Relaxed surfaces of LiAl2F7 (C2/c)

Miller indices refer to the conventional cell with roughly a = 16.4 Å, b = 4.8 Å, c = 5.1 Å, beta = 94.8°. A slab's termination, or an adsorbate's site, needn't be the most stable one. Unless it was free, the lattice is the bulk crystal's, which may come from another functional.

A (111) slab (16 Al, 56 F and 8 Li atoms), relaxed in r2SCAN with the first 34 atoms held:
80
Lattice="6.9107 0 0 1.3551 8.5463 0 0 0 26.8017" pbc="T T F"
F 3.808 5.526 11.02
Al 2.091 4.999 11.216
F 5.067 3.285 11.32
Al 5.499 4.987 11.267
F 6.034 6.724 11.301
F 7.265 4.467 11.47
Li 3.234 2.354 11.725
Li 6.69 2.354 11.725
F 6.114 0.241 11.979
F 1.401 1.423 12.129
F 1.789 6.53 12.148
Al 2.324 8.267 12.182
Al 5.732 8.256 12.233
F 4.016 7.728 12.43
F 2.573 4.163 12.797
F 3.989 1.21 13.06
F 5.356 5.057 13.067
F 6.266 2.731 13.742
F 6.255 7.429 13.735
F 2.126 8.324 14.004
F 7.595 4.759 14.372
Al 2.376 4.219 14.62
Al 5.878 4.231 14.569
F 1.944 2.517 14.673
F 2.911 5.957 14.653
F 4.142 3.699 14.823
Li 3.566 1.586 15.077
Li 7.021 1.586 15.077
F 4.345 8.02 15.331
F 5.188 0.655 15.482
F 5.576 5.762 15.501
Al 6.111 7.5 15.535
Al 2.609 7.488 15.585
F 7.803 6.96 15.782
F 5.468 4.304 6.903
F 4.413 0.649 7.02
Li 5.47 2.36 7.149
F 7.062 1.478 7.407
F 7.02 6.195 7.465
F 1.627 4.213 7.598
F 3.578 5.605 7.766
F 2.137 7.572 7.849
Al 5.365 5.661 7.929
Al 1.803 5.867 7.969
F 2.32 0.929 8.601
F 5.065 7.292 8.568
Al 4.11 0.55 8.725
Li 2.387 2.871 8.653
F 4.33 2.312 8.771
Al 0.534 0.614 8.868
F 5.777 0.024 9.133
F 5.729 4.951 9.465
F 1.587 5.8 9.687
F 7.227 2.034 9.843
F 2.468 3.517 10.388
F 2.434 8.185 10.356
F 3.88 0.513 10.614
F 6.375 3.427 16.188
F 0.877 0.423 16.413
F 2.266 4.301 16.445
F 3.028 1.906 16.959
F 3.113 6.687 17.115
F 5.882 7.536 17.337
F 4.478 3.916 17.669
Al 2.811 3.326 17.933
F 5.925 1.628 18.031
Li 0.958 1.069 18.148
Al 6.145 3.391 18.076
F 1.025 3.011 18.2
F 6.545 5.195 18.234
Al 2.896 6.62 18.833
Al 6.245 6.826 18.873
F 2.563 4.915 18.953
F 1.122 6.881 19.036
F 3.072 8.274 19.204
F 4.591 6.291 19.337
F 3.193 2.462 19.394
Li 4.785 1.581 19.653
F 5.843 3.291 19.782
F 6.143 8.182 19.898

A (311) slab (16 Al, 56 F and 8 Li atoms), relaxed in r2SCAN with the first 28 atoms held:
80
Lattice="6.9107 0 0 -2.4318 9.899 0 0 0 27.3754" pbc="T T F"
F -0.656 3.47 11.509
F 5.344 5.889 11.662
F 2.911 1.774 11.875
F 2.126 4.221 12.066
F 3.928 8.756 12.415
F 5.576 1.304 12.606
F 0.711 7.088 12.819
F -0.2 9.507 12.971
Al 6.111 2.927 13.226
F 4.345 3.486 13.211
F 0.892 2.336 13.277
Al 2.609 2.899 13.27
F 3.299 6.573 13.623
Li 1.466 5.56 13.688
Li 4.921 5.56 13.688
F -0.368 4.547 13.753
Al 0.322 8.22 14.105
Al 3.731 8.192 14.149
F 2.039 8.783 14.099
F -1.414 7.634 14.164
F 3.131 1.613 14.404
F 2.22 4.031 14.556
F 4.266 9.815 14.769
F 5.913 2.363 14.96
F 0.805 6.898 15.31
F 0.021 9.345 15.501
F 4.498 5.231 15.713
F 3.587 7.649 15.866
Li 0.804 1.533 6.118
F 5.967 1.668 6.742
F 1.638 2.962 6.947
F 2.139 0.593 7.033
F 3.973 2.295 8.076
Al 2.202 1.882 8.204
Al 5.712 2.046 8.395
F 0.466 1.512 8.702
F -0.875 3.672 8.919
F 5.374 6.079 9.204
F 1.99 3.349 9.394
F 2.667 0.804 9.588
F 3.75 8.896 9.937
F 5.313 1.351 9.978
Al -1.165 4.822 10.333
F 0.631 5.263 10.304
Li 4.807 7.441 10.302
F 4.035 4.172 10.36
Al 2.353 4.707 10.39
F 2.729 6.374 10.419
F -0.418 8.43 10.644
Li 1.139 7.402 10.958
Al 5.882 0.13 11.212
Al 2.388 0.153 11.231
F 0.684 0.704 11.211
F 1.707 9.467 11.329
F 1.229 1.645 16.06
F 4.684 0.512 16.181
Al 2.976 1.051 16.167
Al 6.39 1.102 16.151
Li 1.828 3.747 16.414
F 3.35 2.675 16.754
F 0.201 4.741 16.967
F 2.309 5.821 17.047
Al 4.096 6.307 17.046
Al 0.586 6.408 16.983
F -1.097 6.942 17.022
Li 5.045 3.694 17.068
F 6.096 2.228 17.437
F 4.498 9.767 17.361
F 2.728 0.355 17.8
F 1.014 7.772 17.932
F 4.466 5.053 18.18
F 3.758 7.48 18.441
Al 4.156 9.116 18.941
F 2.46 9.594 18.886
F -1.057 8.622 19.192
Al 0.73 9.137 19.236
F 6.763 0.211 20.343
F 2.817 0.607 20.289
F 1.141 8.032 20.448
Li 1.3 0.943 21.009
